Relaxed surfaces of LiNi4As2 (P42/mnm)

Miller indices refer to the conventional cell with roughly a = 7.1 Å, c = 3.7 Å. A slab's termination, or an adsorbate's site, needn't be the most stable one. Unless it was free, the lattice is the bulk crystal's, which may come from another functional.

A (211) slab with N added as an adsorbate (12 As, 6 Li, 1 N and 24 Ni atoms), relaxed in RPBE with the first 23 atoms held:
43
Lattice="8.1006 0 0 -3.4707 9.785 0 0 0 20.5232" pbc="T T F"
As 4.072 1.715 5.872
Ni 1.83 9.542 5.903
As 0.008 1.539 5.972
Ni 3.105 7.271 6.285
Ni 2.009 2.665 6.452
Li 4.378 4.584 6.73
Ni 1.551 5.341 6.75
As 0.904 7.616 6.771
Li -1.224 9.619 6.761
Ni -0.235 3.66 6.902
Ni -0.862 6.135 6.997
As 5.222 7.303 7.051
Ni 6.047 1.824 7.166
Ni 4.003 9.457 7.244
Ni 3.656 1.958 8.236
Ni 1.556 9.465 8.337
As 2.264 3.942 8.417
As 6.272 3.724 8.558
Li 0.58 1.881 9.012
Ni 0.18 4.998 9.003
Ni 5.823 6.005 9.031
Li 2.895 6.773 9.012
Ni -0.034 7.542 8.993
Ni -2.495 8.557 9.061
As 2.948 0.045 9.458
As 3.521 9.586 9.62
Ni 4.242 4.033 9.674
Ni 5.62 1.794 9.772
Ni 3.223 1.93 10.842
Ni 1.825 4.157 10.763
As 0.592 6.261 10.956
As 4.821 5.851 11.174
Ni -1.448 7.384 11.177
Li -1.067 3.979 11.276
Li 1.398 8.993 11.298
Ni 1.554 0.096 11.434
Ni 7.331 1.202 11.517
Ni 4.267 8.273 11.458
Ni 2.698 6.339 11.766
As 5.223 2.046 12.123
As 1.207 2.343 12.077
Ni 3.93 3.964 12.145
N -2.31 8.424 12.364

A (211) slab with N added as an adsorbate (12 As, 6 Li, 1 N and 24 Ni atoms), relaxed in RPBE with the first 23 atoms held:
43
Lattice="8.1006 0 0 -3.4707 9.785 0 0 0 20.5232" pbc="T T F"
As 4.072 1.715 5.872
Ni 1.83 9.542 5.903
As 0.008 1.539 5.972
Ni 3.105 7.271 6.285
Ni 2.009 2.665 6.452
Li 4.378 4.584 6.73
Ni 1.551 5.341 6.75
As 0.904 7.616 6.771
Li -1.224 9.619 6.761
Ni -0.235 3.66 6.902
Ni -0.862 6.135 6.997
As 5.222 7.303 7.051
Ni 6.047 1.824 7.166
Ni 4.003 9.457 7.244
Ni 3.656 1.958 8.236
Ni 1.556 9.465 8.337
As 2.264 3.942 8.417
As 6.272 3.724 8.558
Li 0.58 1.881 9.012
Ni 0.18 4.998 9.003
Ni 5.823 6.005 9.031
Li 2.895 6.773 9.012
Ni -0.034 7.542 8.993
Ni -2.499 8.533 9.045
As 2.925 0.017 9.479
As 3.598 9.694 9.584
Ni 4.239 4.045 9.704
Ni 5.668 1.806 9.835
Ni 3.216 1.906 10.768
Ni 1.803 4.28 10.78
Ni 1.133 0.391 11.035
As 0.482 6.202 11.013
Ni -1.515 7.289 11.006
As 4.696 5.827 11.235
Li -0.986 3.817 11.267
Ni 4.328 8.164 11.318
Li 0.846 8.865 11.748
Ni 6.525 0.33 11.865
Ni 2.538 6.658 11.922
As 5.12 2.102 12.144
As 1.487 2.434 12.211
Ni 3.727 3.91 12.208
N 2.844 8.386 12.336

A (211) slab with N added as an adsorbate (12 As, 6 Li, 1 N and 24 Ni atoms), relaxed in RPBE with the first 23 atoms held:
43
Lattice="8.1006 0 0 -3.4707 9.785 0 0 0 20.5232" pbc="T T F"
As 4.072 1.715 5.872
Ni 1.83 9.542 5.903
As 0.008 1.539 5.972
Ni 3.105 7.271 6.285
Ni 2.009 2.665 6.452
Li 4.378 4.584 6.73
Ni 1.551 5.341 6.75
As 0.904 7.616 6.771
Li -1.224 9.619 6.761
Ni -0.235 3.66 6.902
Ni -0.862 6.135 6.997
As 5.222 7.303 7.051
Ni 6.047 1.824 7.166
Ni 4.003 9.457 7.244
Ni 3.656 1.958 8.236
Ni 1.556 9.465 8.337
As 2.264 3.942 8.417
As 6.272 3.724 8.558
Li 0.58 1.881 9.012
Ni 0.18 4.998 9.003
Ni 5.823 6.005 9.031
Li 2.895 6.773 9.012
Ni -0.034 7.542 8.993
Ni -2.518 8.572 9.104
As 2.945 0.018 9.5
As 3.491 9.58 9.574
Ni 4.251 4.058 9.705
Ni 5.687 1.808 9.798
Ni 1.819 4.139 10.737
Ni 3.32 1.9 10.8
As 0.6 6.241 10.962
Ni -1.419 7.343 11.039
Li -0.9 3.797 11.269
As 4.919 5.829 11.279
Li 1.4 8.946 11.295
Ni 4.306 8.186 11.388
Ni 1.488 0.263 11.468
Ni 7.173 0.842 11.705
Ni 2.733 6.281 11.727
As 5.253 2.044 12.153
Ni 3.868 3.899 12.167
As 1.702 2.511 12.391
N -3.3 9.453 12.515

A (211) slab (12 As, 6 Li and 24 Ni atoms), relaxed in RPBE with the first 23 atoms held:
42
Lattice="8.1006 0 0 -3.4707 9.785 0 0 0 20.5232" pbc="T T F"
As 4.072 1.715 5.872
Ni 1.83 9.542 5.903
As 0.008 1.539 5.972
Ni 3.105 7.271 6.285
Ni 2.009 2.665 6.452
Li 4.378 4.584 6.73
Ni 1.551 5.341 6.75
As 0.904 7.616 6.771
Li -1.224 9.619 6.761
Ni -0.235 3.66 6.902
Ni -0.862 6.135 6.997
As 5.222 7.303 7.051
Ni 6.047 1.824 7.166
Ni 4.003 9.457 7.244
Ni 3.656 1.958 8.236
Ni 1.556 9.465 8.337
As 2.264 3.942 8.417
As 6.272 3.724 8.558
Li 0.58 1.881 9.012
Ni 0.18 4.998 9.003
Ni 5.823 6.005 9.031
Li 2.895 6.773 9.012
Ni -0.034 7.542 8.993
Ni -2.491 8.548 9.02
As 2.988 0.037 9.466
As 3.527 9.605 9.603
Ni 4.234 4.077 9.688
Ni 5.607 1.803 9.787
Ni 1.788 4.089 10.778
Ni 3.217 1.935 10.858
As 0.567 6.242 10.973
Ni -1.453 7.401 11.027
Ni 1.399 0.095 11.129
As 4.875 5.926 11.248
Li -1.081 3.924 11.262
Ni 4.238 8.205 11.273
Li 1.41 8.964 11.296
Ni 7.257 1.096 11.57
Ni 2.68 6.281 11.747
As 5.195 2.049 12.15
As 1.158 2.221 12.051
Ni 3.956 4.001 12.124
